Relaxed structures from a DFT study of an O vacancy near the interface of nitrided SiO2 on the polar faces of 4H-SiC

They can include metastable forms and reference structures, such as a clean host or a free molecule. Learned potentials proposed many of the starting structures, and made any amorphous part.

A periodic cell (C83H3N13O61Si122), relaxed in r2SCAN:
282
Lattice="11.0972 0 0 -0.4268 11.089 0 -0.4669 -0.38 26.8402" pbc="T T T"
C 7.992 0.683 0.54
C 2.032 2.042 0.707
C 3.29 7.271 0.689
C 0.213 7.93 0.678
C 10.134 2.922 0.792
C 6.344 6.5 0.753
N 5.011 1.361 0.92
C 1.22 5.041 0.859
N 8.38 8.769 0.883
N 5.411 9.55 0.863
N 2.456 10.234 0.938
N 10.55 10.954 0.894
N 7.1 3.592 0.968
N 4.199 4.268 0.969
N 9.255 5.807 1.002
Si 9.735 1.118 1.304
Si 6.687 1.886 1.346
Si 5.031 7.837 1.277
Si 2 8.534 1.326
Si 10.052 9.271 1.29
Si 7.109 9.99 1.251
Si 1.583 0.308 1.357
Si 3.763 2.572 1.358
Si 0.769 3.315 1.42
Si 8.782 4.119 1.427
Si 5.847 4.76 1.433
Si 2.95 5.498 1.423
Si 8.054 7.059 1.4
Si 4.145 10.742 1.358
Si -0.153 6.233 1.46
C 1.585 0.363 3.247
C 9.69 1.118 3.209
C 6.716 1.841 3.239
C 4.999 7.757 3.195
C 1.999 8.482 3.225
C 10.132 9.223 3.205
C 7.135 10.013 3.182
C 4.149 10.718 3.246
C 3.719 2.576 3.255
C 0.752 3.318 3.288
C 8.838 4.072 3.295
C 5.862 4.812 3.299
C 2.889 5.548 3.291
C -0.113 6.272 3.312
C 7.986 7.041 3.275
Si 8.844 10.471 3.841
Si 6.283 0.125 3.875
Si 3.294 0.854 3.888
Si 0.307 1.589 3.881
Si 8.414 2.337 3.885
Si 5.433 3.074 3.896
Si 2.46 3.813 3.909
Si 10.554 4.546 3.918
Si 7.563 5.313 3.918
Si 4.59 6.048 3.902
Si 1.598 6.771 3.904
Si 9.697 7.523 3.901
Si 6.705 8.282 3.856
Si 3.717 8.991 3.86
Si 0.728 9.723 3.869
C 8.843 10.465 5.75
C 6.284 0.123 5.778
C 3.298 0.86 5.784
C 0.308 1.593 5.774
C 8.419 2.336 5.78
C 5.44 3.079 5.786
C 2.456 3.82 5.793
C 10.556 4.554 5.798
C 7.565 5.31 5.799
C 4.588 6.049 5.79
C 1.596 6.776 5.795
C 9.696 7.523 5.788
C 6.702 8.268 5.766
C 3.719 8.99 5.77
C 0.734 9.722 5.769
Si 1.589 0.357 6.394
Si 9.697 1.096 6.388
Si 6.714 1.845 6.412
Si 3.736 2.587 6.409
Si 0.744 3.321 6.403
Si 8.841 4.07 6.402
Si 5.86 4.81 6.418
Si 2.884 5.549 6.412
Si -0.12 6.29 6.406
Si 7.986 7.036 6.413
Si 5.002 7.77 6.414
Si 2.016 8.499 6.417
Si 10.125 9.244 6.405
Si 7.136 9.984 6.401
Si 4.149 10.715 6.408
C 1.593 0.354 8.276
C 9.698 1.092 8.269
C 6.714 1.85 8.304
C 3.742 2.593 8.29
C 0.746 3.325 8.285
C 8.836 4.076 8.276
C 5.857 4.81 8.308
C 2.888 5.55 8.294
C -0.124 6.296 8.284
C 7.989 7.033 8.308
C 5.002 7.766 8.308
C 2.015 8.5 8.317
C 10.127 9.249 8.301
C 7.136 9.982 8.298
C 4.148 10.715 8.308
Si -0.107 -0.116 8.93
Si 7.995 0.617 8.931
Si 5.006 1.355 8.938
Si 2.044 2.069 8.886
Si 10.104 2.826 8.862
Si 7.139 3.581 8.933
Si 1.173 5.084 8.889
Si 9.275 5.794 8.928
Si 6.282 6.535 8.944
Si 0.3 8.011 8.946
Si 8.42 8.76 8.938
Si 5.429 9.484 8.945
Si 4.156 4.317 8.95
Si 3.297 7.269 8.954
Si 2.439 10.225 8.951
C 2.056 2.062 10.75
C 10.1 2.825 10.712
C -0.098 -0.106 10.836
C 7.998 0.623 10.83
C 5.001 1.356 10.837
C 7.146 3.586 10.829
C 1.175 5.097 10.752
C 9.278 5.791 10.83
C 6.286 6.536 10.844
C 8.424 8.768 10.835
C 5.423 9.475 10.848
C 4.162 4.321 10.866
C 3.289 7.263 10.863
C 0.288 8.009 10.855
C 2.432 10.222 10.865
Si 0.743 3.325 11.156
Si 9.72 1.134 11.434
Si 6.709 1.862 11.443
Si 8.875 4.051 11.427
Si 7.999 7.036 11.446
Si 1.6 0.389 11.503
Si 3.715 2.593 11.469
Si 5.884 4.815 11.494
Si 2.855 5.534 11.493
Si -0.115 6.269 11.483
Si 4.995 7.743 11.497
Si 1.992 8.489 11.487
Si 10.128 9.273 11.474
Si 7.129 9.989 11.458
Si 4.149 10.716 11.468
C 0.75 3.321 12.884
C 9.737 1.162 13.333
C 6.694 1.873 13.313
C 8.917 4.03 13.335
C 8.011 7.049 13.317
C 7.121 9.998 13.347
C 3.7 2.608 13.383
C 5.936 4.829 13.424
C 2.835 5.502 13.433
C -0.126 6.249 13.436
C 4.978 7.715 13.42
C 1.971 8.482 13.369
C 10.124 9.31 13.383
C 4.145 10.703 13.362
C 1.603 0.418 13.499
Si 0.363 1.835 13.907
Si 8.418 2.347 13.922
Si 2.224 3.739 13.9
Si -0.372 4.381 13.885
Si 3.688 8.97 13.935
Si 8.816 10.546 13.944
Si 6.266 0.149 13.953
Si 3.347 0.883 14.019
Si 5.439 3.121 14
Si 7.722 5.319 13.957
Si 9.686 7.587 13.963
Si 6.708 8.253 13.982
Si 4.565 5.957 14.066
Si 1.566 6.73 14.081
Si 0.728 9.746 14.073
C 0.725 3.32 15.209
O 8.196 5.393 15.546
H 6.722 8.243 15.464
O 3.656 0.961 15.646
O 8.406 2.186 15.564
O 3.481 8.907 15.555
O 8.573 10.734 15.582
N 6.32 0.4 15.698
O 4.549 5.671 15.707
N 9.537 7.795 15.674
N 5.392 3.094 15.76
N 0.748 9.456 15.825
N 1.58 6.795 15.853
Si 7.942 0.749 16.198
Si 5.078 1.456 16.304
H 0.711 3.296 16.301
Si 2.117 8.422 16.299
Si 9.207 6.287 16.472
Si 5.035 4.49 16.736
Si -0.618 8.821 16.701
Si 0.46 6.252 17.126
O 6.186 5.172 17.663
O 0.036 7.735 17.736
O 7.944 0.869 17.778
O 8.358 6.675 17.777
O 2.598 8.427 17.815
O 9.732 9.717 17.825
O 4.944 1.51 17.923
O 3.961 3.931 17.858
Si 6.96 6.321 18.493
O 1.031 5.622 18.557
O 6.08 7.679 18.64
O 0.364 0.608 18.802
Si 4.041 2.584 18.772
O 2.568 1.965 18.995
Si 10.043 10.475 19.216
Si 7.658 0.391 19.287
O 6.089 10.32 19.331
Si 2.515 8.816 19.361
O 2.152 10.392 19.445
Si 1.781 0.707 19.588
Si 5.606 8.802 19.712
O 9.063 -0.174 19.815
O 7.437 5.77 19.93
O 4.015 8.701 19.947
Si 0.664 6.355 20.002
O 7.414 1.738 20.144
O 10.124 6.236 20.142
O 1.474 7.786 20.077
O 4.672 2.817 20.23
O -0.352 9.781 20.544
Si 8.802 5.508 20.764
O 8.948 3.881 20.881
O 6.276 8.405 21.124
O 1.421 0.845 21.178
Si 7.941 2.694 21.355
O 1.181 5.62 21.365
Si 5.154 2.606 21.755
Si 0.223 10.641 21.822
O 6.577 3.365 21.941
O 5.446 1.056 22.148
O 8.554 6.123 22.226
O 7.601 10.4 22.154
O 8.68 1.806 22.495
Si 6.612 9.175 22.489
O 10.535 -0.008 22.771
O 4.001 3.105 22.756
O 1.279 9.874 22.785
Si 8.984 0.294 22.996
Si 1.287 5.753 22.971
O 5.3 9.778 23.207
O 2.339 6.893 23.43
Si 5.285 0.206 23.517
O 1.831 4.345 23.522
Si 7.719 6.592 23.502
O 7.327 8.146 23.467
O 6.388 5.684 23.668
O -0.102 6.098 23.716
O 3.726 0.199 23.864
Si 3.183 3.644 24.029
Si 2.04 10.333 24.148
O 8.635 -0.018 24.565
O 4.581 7.3 24.686
O 6.15 0.822 24.763
O 4.186 4.667 24.782
Si 5.287 5.845 24.828
O 8.634 6.511 24.812
Si 2.982 7.497 24.778
O 2.564 9.031 24.926
O 1.508 0.11 25.111
O 2.647 2.514 25.058
Si 10.128 6.028 25.084
O -0.053 2.134 25.201
O 8.271 2.34 25.34
Si 7.609 0.835 25.503
O 9.984 4.445 25.453
Si 1.425 1.631 25.671
Si 9.735 2.888 25.812
O 2.525 6.678 26.113
O -0.283 7.123 26.108
O 6.127 5.848 26.203
H 0.798 4.668 26.609

A periodic cell (C83H3N13O61Si122, charge +1, net moment 1 μB), relaxed in r2SCAN:
282
Lattice="11.0972 0 0 -0.4268 11.089 0 -0.4669 -0.38 26.8402" pbc="T T T"
C 7.997 0.701 0.545
C 2.035 2.058 0.726
C 3.299 7.287 0.705
C 0.217 7.951 0.7
C 10.139 2.941 0.802
C 6.353 6.515 0.761
N 5.014 1.377 0.927
C 1.224 5.059 0.869
N 8.385 8.787 0.892
N 5.415 9.566 0.869
N 2.459 10.25 0.946
N 10.553 10.971 0.903
N 7.105 3.608 0.973
N 4.202 4.284 0.977
N 9.261 5.827 1.01
Si 9.739 1.136 1.313
Si 5.039 7.853 1.288
Si 2.004 8.552 1.338
Si 10.055 9.291 1.305
Si 7.113 10.007 1.258
Si 1.585 0.323 1.37
Si 6.69 1.903 1.353
Si 3.768 2.588 1.369
Si 0.772 3.333 1.433
Si 8.786 4.137 1.435
Si 5.852 4.776 1.44
Si 2.954 5.514 1.433
Si 8.06 7.077 1.41
Si 4.149 10.758 1.366
Si -0.148 6.251 1.475
C 9.692 1.135 3.218
C 6.719 1.857 3.245
C 5.004 7.774 3.203
C 2.002 8.498 3.235
C 10.134 9.241 3.218
C 7.138 10.03 3.189
C 1.587 0.378 3.257
C 3.722 2.592 3.264
C 0.754 3.335 3.299
C 8.84 4.089 3.302
C 5.865 4.829 3.306
C 2.891 5.564 3.3
C -0.11 6.288 3.325
C 7.99 7.058 3.284
C 4.151 10.734 3.253
Si 8.846 10.488 3.849
Si 6.285 0.141 3.88
Si 3.296 0.87 3.895
Si 0.308 1.605 3.889
Si 8.416 2.354 3.891
Si 5.435 3.09 3.901
Si 2.462 3.829 3.917
Si 10.556 4.562 3.927
Si 7.566 5.329 3.924
Si 4.592 6.063 3.907
Si 1.6 6.787 3.911
Si 9.699 7.54 3.91
Si 6.709 8.299 3.862
Si 3.72 9.007 3.866
Si 0.731 9.739 3.878
C 6.284 0.139 5.784
C 3.298 0.874 5.791
C 0.308 1.608 5.782
C 8.421 2.352 5.787
C 5.44 3.094 5.791
C 2.455 3.836 5.802
C 10.557 4.571 5.807
C 7.566 5.326 5.806
C 4.588 6.065 5.796
C 1.596 6.793 5.803
C 9.697 7.539 5.798
C 6.704 8.284 5.773
C 3.719 9.005 5.776
C 0.735 9.738 5.778
C 8.845 10.482 5.759
Si 1.589 0.372 6.399
Si 9.698 1.112 6.394
Si 6.715 1.861 6.414
Si 3.735 2.6 6.41
Si 0.743 3.336 6.409
Si 8.842 4.085 6.406
Si 5.86 4.825 6.418
Si 2.884 5.565 6.414
Si -0.119 6.306 6.411
Si 7.987 7.051 6.416
Si 5.003 7.786 6.415
Si 2.017 8.515 6.421
Si 10.126 9.26 6.411
Si 7.136 10.001 6.404
Si 4.149 10.731 6.411
C 1.591 0.368 8.286
C 9.698 1.108 8.279
C 6.714 1.865 8.308
C 3.738 2.604 8.292
C 0.743 3.339 8.295
C 8.836 4.092 8.282
C 5.855 4.824 8.31
C 2.885 5.567 8.297
C -0.124 6.313 8.293
C 7.988 7.048 8.314
C 5 7.782 8.311
C 2.015 8.516 8.325
C 10.128 9.263 8.311
C 7.135 9.998 8.303
C 4.147 10.73 8.314
Si -0.11 -0.102 8.935
Si 7.994 0.633 8.932
Si 5.005 1.371 8.935
Si 2.039 2.083 8.89
Si 10.1 2.842 8.87
Si 7.139 3.596 8.931
Si 4.15 4.328 8.939
Si 1.171 5.096 8.889
Si 9.275 5.808 8.929
Si 6.278 6.55 8.939
Si 8.42 8.776 8.936
Si 5.429 9.498 8.944
Si 3.296 7.284 8.954
Si 0.303 8.027 8.952
Si 2.438 10.24 8.953
C 10.091 2.842 10.726
C -0.104 -0.094 10.849
C 7.995 0.639 10.834
C 4.999 1.374 10.835
C 2.046 2.073 10.76
C 7.144 3.604 10.831
C 4.149 4.328 10.847
C 1.173 5.107 10.756
C 9.281 5.807 10.836
C 6.278 6.549 10.84
C 8.422 8.783 10.834
C 3.288 7.276 10.872
C 0.295 8.025 10.874
C 5.422 9.489 10.851
C 2.432 10.237 10.876
Si 0.734 3.339 11.166
Si 9.714 1.149 11.442
Si 6.708 1.88 11.438
Si 8.869 4.072 11.441
Si 7.994 7.051 11.427
Si 1.592 0.4 11.505
Si 3.708 2.604 11.461
Si 5.862 4.823 11.464
Si 2.856 5.54 11.478
Si -0.109 6.28 11.479
Si 4.995 7.758 11.496
Si 2.003 8.506 11.494
Si 10.123 9.283 11.476
Si 7.13 10.005 11.454
Si 4.151 10.737 11.457
C 0.731 3.336 12.897
C 9.729 1.176 13.348
C 6.692 1.893 13.311
C 7.999 7.056 13.291
C 7.122 10.015 13.345
C 4.151 10.733 13.35
C 3.686 2.616 13.378
C 8.896 4.067 13.376
C 5.887 4.829 13.372
C 2.84 5.501 13.417
C -0.109 6.262 13.443
C 4.979 7.731 13.439
C 1.998 8.504 13.414
C 10.111 9.304 13.398
C 1.589 0.422 13.52
Si 6.272 0.171 13.942
Si 0.351 1.852 13.922
Si 8.41 2.368 13.934
Si 2.214 3.745 13.899
Si -0.381 4.402 13.916
Si 7.623 5.334 13.904
Si 9.677 7.561 13.941
Si 3.732 9.022 13.937
Si 3.337 0.897 14.012
Si 5.424 3.128 13.985
Si 1.597 6.726 14.042
Si 6.718 8.271 13.977
Si 8.812 10.557 13.957
Si 4.56 5.961 14.06
Si 0.703 9.751 14.064
C 0.727 3.34 15.226
O 7.746 5.489 15.535
H 6.739 8.272 15.457
O 3.646 0.965 15.639
O 8.398 2.192 15.576
O 3.57 9.077 15.611
O 8.574 10.729 15.6
N 6.315 0.402 15.69
N 5.39 3.094 15.75
O 4.56 5.666 15.708
N 9.494 7.701 15.656
N 1.807 6.821 15.817
N 0.722 9.383 15.839
Si 2.179 8.51 16.142
Si 7.937 0.75 16.194
Si 5.073 1.456 16.288
H 0.72 3.323 16.318
Si 8.868 6.27 16.427
Si 5.016 4.469 16.735
Si -0.618 8.628 16.702
Si 1.322 6.622 17.435
O 8.118 6.853 17.724
O -0.07 7.387 17.656
O 7.932 0.858 17.773
O 3.884 3.903 17.809
O 6.096 5.128 17.766
O 2.364 8.072 17.795
O 4.915 1.504 17.906
O 9.865 9.533 17.88
Si 6.828 6.34 18.542
Si 3.949 2.547 18.719
O 1.389 5.65 18.719
O 5.848 7.622 18.716
O 2.464 1.905 18.834
O 0.145 0.637 18.867
O 1.911 10.319 19.062
Si 7.578 0.318 19.242
O 5.933 10.324 19.235
Si 9.96 10.384 19.243
Si 2.354 8.806 19.336
Si 1.655 0.68 19.458
Si 5.463 8.84 19.708
O 8.473 10.64 19.727
O 7.452 5.835 19.936
O 3.846 8.796 19.873
O 7.394 1.638 20.14
O 10.175 6.077 20.094
Si 0.69 6.298 20.113
O 1.339 7.819 20.11
O 4.503 2.733 20.215
O -0.409 9.775 20.592
Si 8.799 5.446 20.743
O 8.879 3.82 20.798
O 1.531 0.736 21.081
O 6.102 8.507 21.134
Si 7.861 2.66 21.316
O 1.225 5.618 21.46
Si 5.065 2.584 21.725
O 6.484 3.369 21.814
Si 0.217 10.661 21.829
O 7.625 10.397 22.147
O 5.417 1.055 22.159
O 8.61 6.039 22.222
O 8.577 1.831 22.507
Si 6.599 9.206 22.493
O 10.535 0.144 22.713
O 3.949 3.111 22.75
O 1.234 9.891 22.827
Si 8.964 0.333 22.994
Si 1.311 5.77 23.072
O 7.35 8.106 23.35
O 5.347 9.815 23.302
Si 7.748 6.562 23.472
O 2.372 6.917 23.456
Si 5.282 0.238 23.557
O 1.831 4.365 23.634
O 6.418 5.661 23.666
O -0.091 6.142 23.756
O 3.715 0.208 23.867
Si 3.198 3.641 24.073
Si 2.033 10.345 24.179
O 8.624 0.002 24.557
O 4.619 7.299 24.682
O 6.145 0.889 24.782
O 4.23 4.654 24.791
Si 5.323 5.841 24.834
O 8.641 6.548 24.798
Si 3.025 7.518 24.803
O 2.594 9.05 24.937
O 1.501 0.119 25.139
O 2.679 2.498 25.088
Si 10.123 6.056 25.115
O -0.034 2.168 25.211
O 8.29 2.359 25.343
Si 7.612 0.864 25.514
O 9.98 4.471 25.459
Si 1.432 1.643 25.698
Si 9.748 2.911 25.826
O 2.554 6.694 26.125
O -0.286 7.15 26.13
O 6.154 5.861 26.211
H 0.801 4.685 26.619

A periodic cell (C83H3N13O61Si122, charge +1, net moment 1 μB), relaxed in r2SCAN:
282
Lattice="11.0972 0 0 -0.4268 11.089 0 -0.4669 -0.38 26.8402" pbc="T T T"
C 7.989 0.7 0.55
C 2.029 2.057 0.719
C 3.291 7.285 0.696
C 0.212 7.946 0.69
C 10.133 2.937 0.801
C 6.344 6.513 0.757
N 5.009 1.375 0.927
C 1.219 5.056 0.867
N 8.379 8.784 0.889
N 5.409 9.564 0.869
N 2.454 10.248 0.944
N 10.547 10.969 0.901
N 7.099 3.606 0.974
N 4.197 4.282 0.975
N 9.255 5.822 1.008
Si 9.733 1.133 1.312
Si 5.031 7.851 1.282
Si 1.998 8.549 1.332
Si 10.05 9.287 1.297
Si 7.107 10.005 1.256
Si 1.58 0.322 1.364
Si 6.684 1.901 1.355
Si 3.761 2.586 1.364
Si 0.767 3.33 1.429
Si 8.78 4.134 1.433
Si 5.846 4.774 1.437
Si 2.948 5.512 1.428
Si 8.053 7.074 1.404
Si 4.143 10.756 1.363
Si -0.154 6.247 1.468
C 9.688 1.132 3.217
C 6.714 1.855 3.247
C 4.998 7.771 3.2
C 1.997 8.495 3.231
C 10.13 9.237 3.213
C 7.133 10.027 3.188
C 1.582 0.376 3.254
C 3.717 2.589 3.262
C 0.75 3.332 3.296
C 8.836 4.086 3.302
C 5.86 4.826 3.305
C 2.887 5.561 3.297
C -0.115 6.285 3.32
C 7.984 7.055 3.28
C 4.147 10.731 3.252
Si 8.842 10.485 3.845
Si 6.281 0.138 3.878
Si 3.292 0.867 3.892
Si 0.304 1.602 3.886
Si 8.411 2.351 3.89
Si 5.431 3.087 3.899
Si 2.458 3.826 3.913
Si 10.552 4.559 3.923
Si 7.561 5.326 3.921
Si 4.588 6.061 3.904
Si 1.596 6.784 3.907
Si 9.694 7.536 3.905
Si 6.704 8.296 3.859
Si 3.715 9.004 3.862
Si 0.727 9.736 3.873
C 6.281 0.136 5.783
C 3.295 0.871 5.789
C 0.305 1.605 5.781
C 8.417 2.349 5.786
C 5.437 3.091 5.792
C 2.453 3.832 5.8
C 10.554 4.567 5.805
C 7.563 5.322 5.805
C 4.585 6.061 5.795
C 1.593 6.789 5.8
C 9.694 7.535 5.795
C 6.7 8.281 5.771
C 3.717 9.002 5.774
C 0.732 9.734 5.775
C 8.841 10.478 5.756
Si 1.587 0.369 6.396
Si 9.695 1.108 6.391
Si 6.712 1.857 6.413
Si 3.732 2.598 6.409
Si 0.741 3.333 6.406
Si 8.839 4.082 6.404
Si 5.857 4.822 6.417
Si 2.881 5.561 6.412
Si -0.122 6.302 6.407
Si 7.984 7.048 6.413
Si 5 7.783 6.413
Si 2.014 8.512 6.417
Si 10.123 9.257 6.406
Si 7.134 9.997 6.402
Si 4.147 10.727 6.409
C 1.59 0.366 8.283
C 9.696 1.104 8.277
C 6.712 1.861 8.309
C 3.738 2.602 8.293
C 0.742 3.336 8.293
C 8.834 4.087 8.282
C 5.854 4.821 8.311
C 2.884 5.562 8.297
C -0.126 6.308 8.29
C 7.987 7.045 8.313
C 4.999 7.777 8.311
C 2.013 8.512 8.322
C 10.125 9.26 8.307
C 7.133 9.994 8.303
C 4.146 10.727 8.313
Si -0.11 -0.105 8.93
Si 7.993 0.629 8.931
Si 5.003 1.366 8.937
Si 2.04 2.08 8.888
Si 10.1 2.838 8.867
Si 7.137 3.591 8.931
Si 4.151 4.326 8.942
Si 1.17 5.093 8.887
Si 9.274 5.804 8.925
Si 6.278 6.546 8.938
Si 0.299 8.023 8.944
Si 8.418 8.772 8.935
Si 5.427 9.495 8.942
Si 2.436 10.237 8.95
Si 3.295 7.28 8.95
C 10.094 2.837 10.724
C -0.103 -0.095 10.844
C 7.995 0.634 10.837
C 4.998 1.368 10.839
C 2.049 2.071 10.758
C 7.144 3.597 10.833
C 1.173 5.105 10.756
C 9.278 5.801 10.836
C 6.282 6.545 10.842
C 8.422 8.779 10.838
C 4.154 4.328 10.858
C 3.288 7.273 10.865
C 0.289 8.021 10.862
C 5.421 9.486 10.85
C 2.43 10.233 10.87
Si 0.738 3.335 11.162
Si 9.714 1.144 11.438
Si 6.706 1.873 11.443
Si 8.87 4.063 11.432
Si 7.996 7.047 11.428
Si 1.595 0.397 11.502
Si 3.711 2.601 11.465
Si 5.871 4.821 11.473
Si 2.855 5.541 11.481
Si -0.112 6.278 11.472
Si 4.994 7.753 11.489
Si 1.996 8.5 11.483
Si 10.126 9.284 11.469
Si 7.126 10 11.455
Si 4.148 10.729 11.462
C 0.74 3.332 12.895
C 9.731 1.172 13.346
C 6.691 1.885 13.318
C 8.008 7.054 13.309
C 3.692 2.615 13.383
C 8.906 4.051 13.367
C 5.909 4.831 13.4
C 2.837 5.505 13.425
C -0.115 6.26 13.442
C 4.979 7.723 13.422
C 1.984 8.493 13.38
C 10.123 9.315 13.393
C 7.119 10.009 13.351
C 4.145 10.717 13.358
C 1.595 0.422 13.513
Si 0.356 1.844 13.916
Si 8.41 2.354 13.936
Si 2.222 3.747 13.901
Si -0.376 4.395 13.9
Si 7.663 5.322 13.902
Si 9.695 7.58 13.919
Si 3.704 8.992 13.931
Si 6.262 0.162 13.953
Si 3.341 0.891 14.017
Si 5.428 3.124 13.997
Si 6.705 8.266 13.966
Si 8.811 10.556 13.954
Si 4.56 5.964 14.059
Si 1.588 6.738 14.056
Si 0.73 9.747 14.07
C 0.728 3.341 15.225
H 6.735 8.233 15.455
O 3.644 0.965 15.643
O 8.399 2.186 15.579
O 7.96 5.445 15.557
O 3.525 8.954 15.567
O 8.566 10.727 15.597
N 6.309 0.405 15.699
O 4.554 5.677 15.705
N 9.522 7.795 15.66
N 5.383 3.1 15.762
N 1.674 6.796 15.845
N 0.759 9.409 15.83
Si 7.93 0.747 16.207
Si 5.064 1.458 16.305
H 0.722 3.305 16.317
Si 2.173 8.448 16.285
Si 8.792 6.496 16.41
Si 5.003 4.484 16.738
Si -0.582 8.779 16.719
Si 0.716 6.246 17.172
O 6.126 5.171 17.712
O -0.042 7.583 17.705
O 7.919 0.852 17.786
O 3.911 3.927 17.841
O 8.163 6.842 17.802
O 2.551 8.357 17.829
O 4.905 1.513 17.919
O 9.826 9.675 17.856
O 1.149 5.61 18.613
Si 6.806 6.341 18.582
O 5.877 7.652 18.731
Si 3.981 2.576 18.759
O 0.212 0.69 18.888
O 2.493 1.974 18.942
Si 7.591 0.351 19.28
O 5.97 10.332 19.305
O 1.992 10.403 19.294
Si 9.992 10.466 19.26
Si 2.417 8.847 19.357
Si 1.689 0.742 19.569
Si 5.478 8.845 19.768
O 8.518 10.741 19.776
O 7.417 5.795 19.954
Si 0.649 6.348 20.043
O 3.884 8.795 20.012
O 7.407 1.695 20.147
O 10.114 6.17 20.093
O 1.372 7.819 20.067
O 4.598 2.785 20.225
O -0.389 9.813 20.592
Si 8.788 5.483 20.77
O 8.907 3.859 20.851
O 1.453 0.842 21.179
O 6.184 8.464 21.157
Si 7.898 2.68 21.349
O 1.171 5.642 21.399
Si 5.108 2.599 21.749
O 6.528 3.372 21.888
Si 0.215 10.676 21.857
O 5.43 1.059 22.161
O 8.576 6.104 22.23
O 7.608 10.406 22.169
O 8.63 1.823 22.511
Si 6.602 9.201 22.522
O 10.529 0.071 22.783
O 3.967 3.109 22.752
O 1.259 9.893 22.814
Si 8.966 0.319 23.02
Si 1.286 5.775 23.01
O 5.319 9.809 23.283
O 2.342 6.917 23.439
O 7.337 8.137 23.439
Si 7.728 6.586 23.503
Si 5.277 0.237 23.552
O 1.824 4.365 23.552
O 6.399 5.678 23.668
O -0.107 6.126 23.734
O 3.715 0.219 23.877
Si 3.177 3.652 24.045
Si 2.037 10.348 24.174
O 8.613 -0.002 24.581
O 4.592 7.303 24.674
O 6.137 0.879 24.785
O 4.197 4.667 24.781
Si 5.295 5.847 24.829
O 8.633 6.525 24.818
Si 2.996 7.512 24.788
O 2.58 9.047 24.937
O 1.502 0.119 25.135
O 2.645 2.522 25.07
Si 10.125 6.045 25.104
O -0.055 2.149 25.208
O 8.273 2.362 25.348
Si 7.598 0.864 25.523
O 9.987 4.462 25.46
Si 1.42 1.643 25.687
Si 9.737 2.905 25.823
O 2.537 6.689 26.117
O -0.284 7.142 26.12
O 6.128 5.859 26.207
H 0.797 4.681 26.617
